Relaxed point defects in Zn2SnO4 (P4122)

Each is one defect in a periodic cell, named by the atoms that it adds and removes. Nearby atoms may have rearranged, and its site needn't be the most stable one. Unless it was free, the lattice is the bulk crystal's, which may come from another functional.

O in place of one Zn atom (O65Sn16Zn31, charge -4), loosely relaxed in r2SCAN+rVV10:
112
Lattice="6.1153 6.1153 -8.5886 6.1153 -6.1153 -8.5886 -6.1153 6.1153 -8.5886" pbc="T T T"
Zn 4.865 6.206 -23.695
O 6.057 4.546 -23.559
O 4.536 3.172 -21.553
O 4.54 6.011 -21.554
O 7.647 3.159 -21.386
Zn 6.073 4.717 -21.441
O 6.09 4.499 -19.351
O 2.861 4.623 -19.432
O 8.969 1.5 -19.259
Sn 7.479 3.006 -19.302
O 2.955 7.702 -19.277
O 2.851 1.55 -19.241
Zn 4.383 4.383 -18.166
O 7.482 2.769 -17.27
O 2.412 3.24 -17.308
O 1.547 6.225 -17.267
O 1.596 9.042 -17.271
Zn 6.128 1.248 -17.156
Sn 9.157 1.342 -17.165
Sn 3.1 1.367 -17.189
O 0.038 3.653 -17.185
Sn 3.069 7.518 -17.212
O 4.582 -0.045 -17.102
O 10.589 -0.035 -17.095
O 4.795 2.759 -17.058
O 4.54 6.11 -17.129
Zn 7.789 4.406 -16.159
Zn 1.488 4.56 -16.148
Sn -1.208 3.148 -15.403
O 3.254 1.514 -15.093
O 9.392 1.543 -15.114
O 3.172 7.641 -15.127
O -0.063 7.71 -15.081
Zn 4.734 -0.038 -15.003
O 6.094 1.472 -14.991
O -0.011 1.603 -14.975
Sn 4.753 3.003 -15.034
O 6.122 4.513 -14.987
Zn 4.761 6.048 -15.042
Zn -1.38 6.145 -14.973
Sn -1.457 9.195 -15.031
O 3.255 4.513 -14.935
O 0.005 4.69 -14.807
Zn 1.595 1.52 -13.968
Zn 7.787 1.552 -13.995
Zn 1.531 7.629 -13.938
O 4.483 -2.977 -12.98
O -1.54 3.19 -13.048
O 4.58 3.162 -12.96
Sn 3.035 -1.478 -12.864
Sn 9.139 -1.478 -12.871
Zn 6.15 -1.439 -12.939
O 4.517 -0.095 -12.947
O 7.687 -0.051 -12.892
Sn -3.021 4.635 -12.924
Sn 3.079 4.642 -12.891
Zn 6.151 4.74 -12.897
O 4.562 6.031 -12.933
O -1.57 6.066 -12.891
O 1.544 -0.096 -12.827
O 1.629 3.138 -12.786
O 7.698 3.177 -12.811
Zn -0.036 4.677 -12.837
O 1.588 6.015 -12.823
O 7.659 -2.921 -12.734
Zn -1.532 1.564 -11.943
Zn 4.58 1.509 -11.822
Zn 4.525 7.649 -11.777
Zn -1.656 7.666 -11.775
O 6.111 -1.418 -10.974
O 6.152 -4.508 -10.805
O 2.849 -1.602 -10.824
Zn 7.5 0.038 -10.814
O -3.143 4.498 -10.845
O 0.074 4.485 -10.78
O 2.934 4.488 -10.823
O 6.182 4.553 -10.8
Zn 1.368 6.078 -10.762
O 0.025 7.59 -10.757
Zn 1.333 -0.081 -10.72
O 0.056 1.516 -10.7
O 6.184 1.6 -10.694
Sn 1.455 2.996 -10.743
Sn 7.577 3.085 -10.745
O 2.937 1.522 -10.641
Sn 7.334 -2.954 -10.378
Zn -1.56 4.504 -9.675
Zn 4.58 4.572 -9.658
Zn 4.666 -1.561 -9.615
O 1.55 2.858 -8.674
O -4.462 6.116 -8.668
O 1.536 6.068 -8.661
O 1.562 -0.004 -8.636
Zn -0.004 1.289 -8.589
Sn 3.044 1.392 -8.562
Zn 6.115 1.398 -8.594
O 3.804 -2.941 -8.51
O 4.568 0.101 -8.51
O -1.552 2.862 -8.505
O 4.526 2.909 -8.506
Zn 1.558 4.498 -7.504
Zn -4.577 4.593 -7.532
O -0.062 1.52 -6.479
O 3.167 1.577 -6.5
O 3.25 -1.515 -6.372
Sn -1.461 3.001 -6.435
O -2.94 4.492 -6.351
O -0.078 4.489 -6.402
O 3.144 4.482 -6.348
Zn 1.536 1.57 -5.247
O 1.584 -0.103 -4.234
Zn 1.275 0.093 -2.074

O in place of one Zn atom (O65Sn16Zn31, charge +1, atomic moments summing to 0.9 μB), loosely relaxed in r2SCAN+rVV10:
112
Lattice="6.1153 6.1153 -8.5886 6.1153 -6.1153 -8.5886 -6.1153 6.1153 -8.5886" pbc="T T T"
O 6.027 4.565 -23.488
Zn 4.75 6.16 -23.426
O 4.516 3.178 -21.511
O 7.679 3.182 -21.373
Sn 3.03 4.664 -21.426
Zn 6.099 4.723 -21.402
O 4.532 6.03 -21.416
O 2.871 4.526 -19.374
Sn 7.526 3.057 -19.31
O 6.159 4.551 -19.346
O 2.928 7.705 -19.254
O 2.846 1.523 -19.222
O 6.171 1.536 -19.235
O 9.062 1.57 -19.231
Zn 4.528 4.57 -18.248
O 7.676 2.92 -17.252
O 1.594 2.974 -17.259
O 1.567 9.062 -17.287
O 7.818 0.07 -17.219
Zn 6.115 1.332 -17.179
Sn 3.01 1.534 -17.178
Sn 9.221 1.536 -17.179
O 1.556 6.205 -17.246
Sn 3.06 7.56 -17.193
O 11.04 -0.015 -17.123
O 4.415 0.069 -17.137
O 4.556 2.919 -17.105
O 4.55 6.186 -17.132
Zn 1.584 4.595 -16.126
Zn 1.493 10.498 -15.968
O 6.062 1.537 -15.122
O 9.388 1.522 -15.136
O 3.172 1.571 -15.126
Sn -1.325 3.061 -15.072
Zn 4.749 6.121 -15.056
O -0.051 7.71 -15.084
O 3.183 7.711 -15.127
O 3.155 -1.557 -14.955
O 6.037 -1.529 -15.009
Zn 4.693 0.01 -15.042
Sn 4.707 3.057 -15.047
O 3.215 4.542 -14.967
O -0.004 4.588 -14.971
O 6.075 4.551 -15.012
Zn -1.349 6.123 -15.031
Sn -1.453 9.178 -14.986
O 9.336 -1.523 -14.93
O -0.055 1.522 -14.853
Zn 7.692 1.534 -13.997
Zn 1.556 7.658 -13.953
Zn 1.601 1.558 -13.88
O 4.528 -2.898 -12.995
O 4.535 -0.051 -12.957
O -1.538 3.21 -12.976
O 4.556 3.183 -12.984
Zn 6.135 4.724 -12.956
O 4.562 6.046 -12.98
Sn 3.05 -1.434 -12.865
Zn 6.107 -1.357 -12.901
Sn 3.069 4.682 -12.904
Zn 0.011 4.758 -12.867
O -1.552 6.067 -12.935
O 7.656 -2.905 -12.794
O 1.557 -0.07 -12.79
O 7.67 -0.048 -12.834
O 1.59 3.218 -12.773
O 7.717 3.178 -12.847
O 1.584 6.064 -12.812
Zn 4.517 7.673 -11.888
Zn 4.564 1.543 -11.816
Zn -1.535 1.589 -11.806
Zn -1.573 7.649 -11.773
O 6.208 4.566 -10.868
O 2.904 -1.574 -10.801
O 6.123 -1.527 -10.798
Sn 7.574 3.063 -10.782
O -3.216 4.593 -10.841
O 0.081 4.586 -10.759
O 2.963 4.56 -10.814
Sn 7.445 -3.054 -10.697
Zn 1.37 0.005 -10.714
Zn 7.468 0.008 -10.738
O 0.069 1.581 -10.668
O 6.171 1.595 -10.685
Sn 1.441 3.078 -10.715
Zn 1.425 6.126 -10.726
O 2.937 1.597 -10.642
Zn 4.625 4.378 -9.804
Zn -1.567 4.571 -9.687
Zn 4.535 -1.521 -9.643
O 1.587 2.941 -8.656
O 6.117 -5.328 -8.593
O 1.568 0.071 -8.638
Zn 0.002 1.383 -8.59
Sn 3.059 1.444 -8.576
Zn 6.117 1.398 -8.59
O -4.914 6.102 -8.643
O 4.525 -3.144 -8.51
O 4.563 0.089 -8.522
O -1.583 2.941 -8.524
O 4.553 2.946 -8.481
Zn 1.591 -1.543 -7.521
Zn 1.569 4.57 -7.492
O -0.065 1.581 -6.511
O 3.193 1.59 -6.515
Sn -1.438 3.077 -6.464
O 3.249 -1.59 -6.396
Zn 1.541 1.59 -5.376
O 1.587 -0.085 -4.355
Sn 3.089 -1.452 -4.344
Zn 1.371 0.045 -2.345
O 0.06 1.522 -2.33

O in place of one Zn atom (O65Sn16Zn31, charge -1, atomic moments summing to 0.9 μB), loosely relaxed in r2SCAN+rVV10:
112
Lattice="6.1153 6.1153 -8.5886 6.1153 -6.1153 -8.5886 -6.1153 6.1153 -8.5886" pbc="T T T"
Zn 4.94 6.155 -23.758
O 4.586 6.068 -21.557
O 4.553 3.199 -21.549
Sn 3.092 4.723 -21.503
Zn 6.116 4.755 -21.474
O 7.686 3.188 -21.379
O 2.984 4.594 -19.42
O 6.16 4.574 -19.37
O 6.135 1.566 -19.272
Sn 1.552 3.097 -19.264
Sn 7.503 3.063 -19.305
O 2.936 1.559 -19.203
O 8.944 1.556 -19.25
O 2.947 7.673 -19.244
Zn 4.577 4.536 -18.203
O 7.622 2.899 -17.25
O 1.681 3.006 -17.259
O 1.582 9.002 -17.262
O 7.648 0.078 -17.218
Zn 6.09 1.386 -17.163
Sn 9.194 1.428 -17.169
O 1.577 6.169 -17.231
Zn 0.008 7.479 -17.171
Sn 3.076 7.534 -17.173
O 10.564 -0.033 -17.101
O 4.544 0.076 -17.071
Sn 2.973 1.415 -17.09
O 4.54 2.902 -17.058
O 4.573 6.168 -17.099
Zn 1.557 4.56 -16.084
O 9.33 1.562 -15.099
Sn -1.379 3.035 -15.055
O -0.065 7.665 -15.082
O 3.203 7.684 -15.098
Zn 4.764 0 -14.997
O 3.212 1.57 -15.039
O 6.07 1.556 -15.037
Sn 4.708 3.055 -15.007
O -0.047 4.578 -14.965
O 6.083 4.555 -14.953
Zn -1.391 6.097 -15.03
Zn 4.755 6.102 -15.022
Sn -1.427 9.174 -15.025
O -0.018 10.631 -14.967
O 3.212 -1.585 -14.927
O 6.075 -1.574 -14.945
O -0.026 1.591 -14.944
O 3.21 4.543 -14.929
Zn 7.712 1.556 -13.96
Zn 1.536 7.668 -13.956
Zn 1.562 1.564 -13.902
O 4.537 -2.926 -12.953
O -1.556 3.217 -12.963
Sn 3.054 -1.434 -12.869
Zn 6.139 -1.402 -12.851
O 4.571 -0.084 -12.897
O 4.55 3.196 -12.94
Sn -3.041 4.678 -12.876
Zn -0.004 4.747 -12.877
Sn 3.05 4.669 -12.869
Zn 6.138 4.754 -12.86
O 4.547 6.035 -12.933
O -1.557 6.067 -12.924
O 7.731 -2.908 -12.758
O 1.573 -0.063 -12.799
O 7.683 -0.057 -12.818
O 1.568 3.208 -12.766
O 7.7 3.188 -12.796
O 1.568 6.06 -12.822
Zn -1.528 1.561 -11.853
Zn 4.325 7.657 -11.921
Zn 4.562 1.55 -11.801
Zn -1.575 7.674 -11.805
O 2.909 -1.584 -10.811
O 6.201 -1.616 -10.765
O -3.161 4.498 -10.81
O 2.92 4.539 -10.805
O 6.191 4.534 -10.787
O 0.049 4.561 -10.763
Zn 1.381 0.004 -10.723
Zn 7.511 -0.01 -10.733
O 6.184 1.537 -10.685
O 0.058 1.564 -10.668
Sn 7.56 3.029 -10.742
Sn 1.422 3.067 -10.707
Zn 1.345 6.125 -10.713
O 2.919 1.577 -10.645
Zn -4.643 6.031 -10.617
O 5.489 -4.488 -9.898
Zn 4.561 -1.554 -9.662
Zn 4.576 4.555 -9.661
Zn -1.558 4.593 -9.615
O -4.48 6.073 -8.662
O 1.569 0.051 -8.632
Zn 0.015 1.368 -8.57
Sn 3.061 1.427 -8.58
O 1.572 2.917 -8.648
O 4.562 0.068 -8.543
O -1.56 2.916 -8.493
O 4.554 2.902 -8.504
O 4.312 -3.041 -8.449
Zn 1.593 -1.584 -7.516
Zn -4.537 4.543 -7.526
Zn 1.568 4.588 -7.516
O -0.041 1.556 -6.459
O 3.197 1.564 -6.512
Sn -1.415 3.054 -6.434
O 3.195 4.515 -6.367
O 3.201 -1.558 -6.335
Zn 1.58 1.554 -5.316
O 1.586 -0.061 -4.19
O 0.169 1.502 -2.489

O in place of one Zn atom (O65Sn16Zn31, charge -3, atomic moments summing to 0.9 μB), loosely relaxed in r2SCAN+rVV10:
112
Lattice="6.1153 6.1153 -8.5886 6.1153 -6.1153 -8.5886 -6.1153 6.1153 -8.5886" pbc="T T T"
Zn 4.877 6.164 -23.712
O 4.543 3.173 -21.552
Zn 6.094 4.722 -21.458
O 4.551 6.014 -21.548
O 7.67 3.167 -21.382
O 6.134 4.518 -19.362
O 2.89 4.591 -19.426
O 8.999 1.52 -19.261
Sn 7.516 3.02 -19.302
O 2.945 7.683 -19.263
O 2.865 1.554 -19.238
Zn 4.467 4.446 -18.221
O 7.552 2.813 -17.261
O 2.229 3.198 -17.286
O 1.543 6.195 -17.252
O 1.586 9.019 -17.265
Zn 6.122 1.313 -17.173
Sn 3.063 1.36 -17.181
Sn 9.182 1.357 -17.18
O 0.036 3.433 -17.201
Sn 3.064 7.511 -17.197
O 4.583 -0.007 -17.112
O 10.596 -0.037 -17.098
O 4.707 2.81 -17.091
O 4.546 6.122 -17.129
Zn 7.747 4.449 -16.124
Zn 1.456 4.562 -16.12
Sn -1.299 3.085 -15.221
O 3.234 1.521 -15.098
O 9.369 1.55 -15.121
Sn 4.716 3.019 -15.05
O -0.064 7.684 -15.076
O 3.178 7.651 -15.122
Zn 4.747 -0.024 -15.02
O 6.081 1.509 -15.026
O 6.091 4.522 -14.988
Zn -1.397 6.131 -14.98
Zn 4.747 6.066 -15.04
Sn -1.447 9.176 -15.026
O -0.046 10.637 -14.967
O -0.037 1.577 -14.92
O 3.223 4.52 -14.942
O -0.033 4.649 -14.838
Zn 7.754 1.556 -13.992
Zn 1.59 1.528 -13.948
Zn 1.538 7.639 -13.94
O 4.507 -2.956 -12.986
O 4.537 -0.084 -12.952
O -1.559 3.194 -13.016
O 4.561 3.168 -12.972
Sn 3.052 -1.465 -12.872
Sn 9.157 -1.465 -12.877
Zn 6.152 -1.405 -12.935
O 7.696 -0.049 -12.882
Sn -3.041 4.652 -12.894
Sn 3.064 4.65 -12.894
Zn 6.137 4.73 -12.895
O 4.553 6.024 -12.947
O -1.576 6.064 -12.892
O 7.676 -2.919 -12.752
O 1.561 -0.092 -12.819
O 1.607 3.158 -12.783
O 7.691 3.175 -12.806
Zn -0.032 4.708 -12.837
O 1.577 6.029 -12.819
Zn -1.537 1.552 -11.912
Zn 4.579 1.523 -11.828
Zn 4.529 7.646 -11.82
Zn -1.634 7.67 -11.778
O 6.145 -1.455 -10.943
O 2.894 -1.596 -10.822
Zn 7.514 0.021 -10.793
O -3.159 4.491 -10.827
O 0.067 4.506 -10.778
O 2.926 4.502 -10.822
O 6.166 4.526 -10.802
Zn 1.362 -0.054 -10.726
O 0.056 1.525 -10.695
O 6.181 1.573 -10.693
Sn 1.444 3.012 -10.737
Sn 7.566 3.064 -10.743
Zn 1.368 6.091 -10.749
O 0.038 7.624 -10.737
O 2.936 1.533 -10.647
Sn 7.408 -3.021 -10.531
Zn 4.667 -1.551 -9.653
Zn -1.561 4.521 -9.662
Zn 4.571 4.562 -9.657
O 1.56 2.869 -8.672
O -4.475 6.089 -8.669
O 1.538 6.11 -8.656
O 1.565 0.003 -8.636
Zn -0.001 1.306 -8.589
Sn 3.049 1.391 -8.573
Zn 6.115 1.386 -8.591
O 3.953 -2.946 -8.49
O 4.571 0.075 -8.517
O -1.558 2.869 -8.508
O 4.531 2.897 -8.505
Zn 1.563 4.522 -7.518
Zn -4.567 4.569 -7.524
O -0.057 1.526 -6.484
O 3.173 1.564 -6.507
Sn -1.444 3.013 -6.442
O -2.924 4.504 -6.356
O -0.065 4.506 -6.403
O 3.161 4.486 -6.356
O 3.223 -1.535 -6.348
Zn 1.537 1.558 -5.266
O 1.568 -0.1 -4.227
O 0.045 1.578 -2.27
Zn 1.248 0.054 -2.057

O in place of one Sn atom (O65Sn15Zn32, charge -2), loosely relaxed in r2SCAN+rVV10:
112
Lattice="6.1153 6.1153 -8.5886 6.1153 -6.1153 -8.5886 -6.1153 6.1153 -8.5886" pbc="T T T"
Zn 4.747 6.129 -23.634
O 4.574 3.234 -21.586
Zn 6.115 4.745 -21.471
O 4.56 6.07 -21.545
O 7.685 3.189 -21.369
Zn 4.555 7.668 -20.408
O 2.962 4.594 -19.414
O 6.181 4.571 -19.388
O 6.154 1.555 -19.285
Sn 7.532 3.058 -19.298
O 9.029 1.565 -19.242
Sn 1.55 3.025 -19.237
O 2.925 7.696 -19.244
Zn 4.575 4.537 -18.216
O 7.712 2.937 -17.259
O 1.578 9.033 -17.274
O 7.605 0.102 -17.233
Zn 5.912 1.439 -17.224
Sn 9.16 1.434 -17.176
Zn 0.14 1.464 -17.164
O 1.434 2.975 -17.242
O 1.554 6.191 -17.233
Sn 3.059 7.54 -17.177
O 10.722 0.103 -17.128
O 3.034 0.717 -17.116
O 4.684 2.997 -17.106
O 4.568 6.2 -17.12
Zn 1.552 4.524 -16.142
Zn 7.608 4.547 -16.096
Zn 1.599 10.596 -16.039
O -0.041 1.549 -15.083
O 6.046 1.544 -15.13
O 9.316 1.562 -15.114
Sn 4.592 3.034 -15.112
Sn -1.416 3.055 -15.056
O -0.051 7.703 -15.098
O 3.189 7.705 -15.112
O 5.999 -1.501 -14.999
O 9.303 -1.544 -14.977
O 6.019 4.541 -14.969
O -0.061 4.564 -14.976
Zn -1.357 6.122 -15.049
Zn 4.757 6.113 -15.023
Sn -1.437 9.197 -15.044
O -0.045 10.683 -15.005
O 3.183 -1.588 -14.885
Zn 4.624 0.087 -14.949
O 3.165 4.595 -14.941
O 3.312 1.561 -14.673
Zn 1.573 1.564 -13.96
Zn 7.626 1.55 -14.003
Zn 1.558 7.673 -13.951
O -1.568 3.183 -12.99
O -1.552 6.038 -12.98
O 4.538 -2.939 -12.948
Zn 6.141 -1.407 -12.856
Sn 9.169 -1.421 -12.889
O 4.587 3.287 -12.925
Zn 0.002 4.744 -12.89
Sn 3.062 4.702 -12.88
Zn 6.094 4.729 -12.898
O 4.54 6.096 -12.93
O 7.657 -2.848 -12.831
Sn 3.068 -1.436 -12.825
O 1.554 -0.071 -12.799
O 4.596 -0.116 -12.817
O 7.691 -0.029 -12.836
O 1.542 3.239 -12.774
O 7.691 3.174 -12.824
O 1.554 6.073 -12.816
Zn 4.548 1.599 -11.88
Zn -1.575 7.674 -11.831
O -3.284 7.66 -11.042
O -3.176 4.51 -10.893
O 2.925 -1.581 -10.775
O 6.224 -1.59 -10.787
Sn 7.544 3.064 -10.764
O 0.044 4.572 -10.765
O 2.923 4.575 -10.793
O 6.237 4.615 -10.759
Zn 1.361 0.014 -10.729
Zn 7.474 -0.01 -10.743
O 0.05 1.589 -10.674
O 2.915 1.592 -10.658
O 6.163 1.58 -10.698
Sn 1.432 3.084 -10.726
Zn 1.369 6.136 -10.729
O 6.196 -4.573 -10.648
Zn 4.622 -1.571 -9.675
Zn -1.602 4.494 -9.73
Zn 4.6 4.61 -9.675
O 1.571 2.94 -8.661
O -4.273 5.997 -8.712
O 1.555 0.071 -8.636
Zn 0.002 1.396 -8.571
Sn 3.059 1.435 -8.593
Zn 6.117 1.388 -8.61
O 4.525 -3.191 -8.512
O 4.561 0.069 -8.548
O -1.581 2.928 -8.499
O 4.544 2.941 -8.523
O -1.817 6.036 -8.496
Zn 1.511 4.609 -7.509
O -0.046 1.586 -6.484
O 3.201 1.588 -6.529
O 3.194 -1.584 -6.409
Sn -1.43 3.07 -6.423
Zn 1.57 1.595 -5.311
Sn 3.05 -1.442 -4.361
O 1.531 -0.109 -4.353
Zn -1.512 1.559 -3.174
Zn 1.506 0.082 -2.221

O in place of one Sn atom (O65Sn15Zn32, charge -4), loosely relaxed in r2SCAN+rVV10:
112
Lattice="6.1153 6.1153 -8.5886 6.1153 -6.1153 -8.5886 -6.1153 6.1153 -8.5886" pbc="T T T"
Zn 4.735 6.129 -23.636
O 6.09 4.567 -23.542
O 4.577 3.222 -21.547
Zn 6.121 4.758 -21.459
O 4.572 6.085 -21.512
O 7.688 3.219 -21.356
O 2.968 4.607 -19.405
O 6.199 4.588 -19.373
O 6.19 1.578 -19.321
O 9.075 1.627 -19.272
Sn 7.554 3.075 -19.297
Sn 1.555 3.03 -19.224
O 2.918 7.71 -19.243
Zn 4.579 4.533 -18.225
O 7.747 2.946 -17.261
O 1.548 9.016 -17.287
Zn 5.96 1.431 -17.234
Sn 9.273 1.481 -17.215
O 1.426 3.042 -17.231
O 1.547 6.214 -17.222
Sn 3.056 7.562 -17.17
O 10.817 0.146 -17.137
Zn 0.286 1.441 -17.084
O 4.737 2.999 -17.119
O 4.552 6.198 -17.135
Zn 1.554 4.567 -16.117
Zn 7.612 4.564 -16.117
Zn 1.593 10.573 -16.047
Zn 4.321 0.04 -15.369
O 6.035 1.54 -15.095
O 9.34 1.605 -15.132
Sn 4.608 2.994 -15.123
O -0.069 7.725 -15.082
O 3.16 7.675 -15.093
O -0.051 1.573 -15.035
Sn -1.404 3.085 -15.045
O 6.028 4.53 -14.978
O -0.065 4.61 -14.957
O 3.178 4.586 -14.952
Zn 4.74 6.076 -15.049
Zn -1.389 6.156 -15.042
Sn -1.449 9.231 -15.025
O 9.363 -1.504 -14.94
O 3.217 1.571 -14.891
O 3.175 -1.652 -14.834
O 6.091 -1.699 -14.775
Zn 7.626 1.538 -14.038
Zn 1.588 1.561 -13.941
Zn 1.539 7.706 -13.925
O -1.584 3.21 -12.995
O 4.547 3.239 -12.973
O -1.584 6.073 -12.979
O 4.509 -2.96 -12.893
Sn 9.172 -1.408 -12.894
Sn 3.063 4.695 -12.891
Zn 6.089 4.716 -12.926
Zn -0.014 4.785 -12.876
O 4.542 6.079 -12.941
O 7.717 -2.88 -12.762
Sn 3.092 -1.416 -12.807
Zn 6.135 -1.323 -12.844
O 1.568 -0.054 -12.785
O 4.565 -0.068 -12.833
O 7.718 0.002 -12.812
O 1.555 3.229 -12.799
O 7.687 3.173 -12.85
O 1.568 6.083 -12.824
Zn 4.544 1.597 -11.863
Zn -1.575 1.585 -11.826
Zn -1.597 7.684 -11.785
O -3.204 4.5 -10.92
O 6.166 4.566 -10.851
O -3.24 7.643 -10.856
O 6.228 -1.556 -10.795
O 2.929 -1.538 -10.753
Sn 7.526 3.072 -10.78
O 0.022 4.576 -10.841
O 2.938 4.554 -10.823
O 6.206 -4.54 -10.662
Zn 1.372 0.033 -10.718
Zn 7.506 0.002 -10.73
O 0.038 1.586 -10.691
O 6.159 1.574 -10.696
Sn 1.395 3.105 -10.745
Zn 1.362 6.132 -10.72
O 2.901 1.622 -10.645
Zn 4.636 -1.513 -9.671
Zn 4.595 4.649 -9.663
Zn -1.756 4.702 -9.606
O -4.708 5.928 -8.776
O 1.509 2.977 -8.682
O 1.753 6.212 -8.744
O 1.55 0.111 -8.626
Zn -0.026 1.431 -8.583
Zn 6.106 1.419 -8.601
Sn 3.03 1.509 -8.581
O 4.559 -3.113 -8.499
O 4.536 0.125 -8.541
O -1.598 2.911 -8.455
O 4.539 2.973 -8.512
O -3.192 5.814 -8.511
O -0.751 5.718 -8.371
Zn 1.007 4.768 -7.745
O -0.068 1.519 -6.475
O 3.179 1.617 -6.52
O 3.191 -1.551 -6.411
Sn -1.436 3.022 -6.361
Zn 1.534 1.63 -5.315
Sn 3.034 -1.426 -4.361
O 1.527 -0.079 -4.336
Zn -1.482 1.543 -3.18
Zn 1.487 0.082 -2.201

O in place of one Sn atom (O65Sn15Zn32, charge -1, atomic moments summing to 0.9 μB), loosely relaxed in r2SCAN+rVV10:
112
Lattice="6.1153 6.1153 -8.5886 6.1153 -6.1153 -8.5886 -6.1153 6.1153 -8.5886" pbc="T T T"
O 6.072 4.573 -23.593
Zn 4.744 6.135 -23.629
O 4.567 3.224 -21.576
Zn 6.117 4.751 -21.47
O 4.56 6.068 -21.544
O 7.695 3.193 -21.384
Zn 4.558 7.663 -20.405
O 2.962 4.588 -19.409
O 6.188 4.573 -19.396
O 6.161 1.558 -19.284
Sn 7.537 3.061 -19.317
O 9.035 1.569 -19.244
Sn 1.547 3.037 -19.221
O 2.923 7.704 -19.244
Zn 4.586 4.544 -18.223
O 7.712 2.938 -17.266
O 1.583 9.039 -17.272
O 7.607 0.107 -17.23
O 3.059 0.714 -17.17
Sn 9.166 1.431 -17.178
Zn 0.089 1.515 -17.165
Zn 6.005 1.506 -17.206
O 1.426 2.98 -17.229
O 1.549 6.195 -17.236
Sn 3.059 7.533 -17.178
O 10.73 0.109 -17.129
O 4.686 2.987 -17.127
O 4.569 6.196 -17.119
Zn 1.53 4.54 -16.135
Zn 7.614 4.556 -16.099
Zn 1.604 10.547 -16.005
O -0.046 1.556 -15.081
O 6.036 1.554 -15.124
O 9.311 1.568 -15.114
Sn 4.574 3.039 -15.136
O -0.049 7.704 -15.094
O 3.194 7.705 -15.112
O 6.01 -1.502 -15.002
O 9.308 -1.548 -14.969
Sn -1.422 3.06 -15.039
O 6.015 4.533 -14.977
O -0.073 4.571 -14.962
Zn -1.364 6.13 -15.038
Zn 4.756 6.11 -15.026
Sn -1.434 9.194 -15.04
O 3.202 -1.579 -14.896
Zn 4.685 0.078 -14.904
O 3.268 1.509 -14.861
O 3.155 4.587 -14.949
Zn 1.58 1.561 -13.968
Zn 7.629 1.554 -13.995
Zn 1.559 7.663 -13.951
O -1.579 3.192 -12.974
O 4.551 3.234 -12.969
O -1.564 6.051 -12.961
O 4.551 -2.931 -12.948
Sn 9.172 -1.419 -12.884
Sn 3.06 4.695 -12.887
Zn 6.09 4.699 -12.921
Zn -0.002 4.751 -12.886
O 4.55 6.077 -12.929
O 7.682 -2.882 -12.799
Sn 3.072 -1.432 -12.835
Zn 6.142 -1.421 -12.844
O 1.564 -0.064 -12.81
O 4.59 -0.094 -12.838
O 7.681 -0.039 -12.839
O 1.548 3.223 -12.783
O 7.679 3.185 -12.82
O 1.556 6.067 -12.816
Zn 4.55 1.594 -11.84
Zn -1.583 7.677 -11.806
O -3.196 4.533 -10.872
O -3.264 7.625 -10.901
O 2.931 -1.578 -10.785
O 6.218 -1.585 -10.79
Sn 7.543 3.068 -10.758
O 0.044 4.573 -10.765
O 2.923 4.568 -10.802
O 6.225 4.615 -10.762
Zn 1.366 0.015 -10.731
Zn 7.476 -0.006 -10.742
O 0.05 1.588 -10.675
O 2.915 1.587 -10.654
O 6.165 1.583 -10.689
Sn 1.435 3.078 -10.73
Zn 1.372 6.137 -10.731
O 6.198 -4.564 -10.648
Zn -1.601 4.44 -9.756
Zn 4.618 -1.56 -9.67
Zn 4.587 4.607 -9.665
O 1.571 2.941 -8.663
O -4.227 6.03 -8.67
O 1.559 0.07 -8.639
Zn 0.005 1.388 -8.579
Sn 3.059 1.439 -8.591
Zn 6.112 1.387 -8.601
O 4.516 -3.181 -8.503
O 4.558 0.069 -8.541
O -1.581 2.925 -8.496
O 4.545 2.942 -8.518
O -1.853 6.049 -8.518
Zn 1.529 4.605 -7.517
O -0.046 1.583 -6.489
O 3.202 1.587 -6.528
O 3.186 -1.579 -6.394
Sn -1.424 3.068 -6.423
Zn 1.568 1.593 -5.34
Sn 3.044 -1.434 -4.344
O 1.528 -0.092 -4.338
Zn -1.514 1.554 -3.184
Zn 1.441 0.077 -2.271
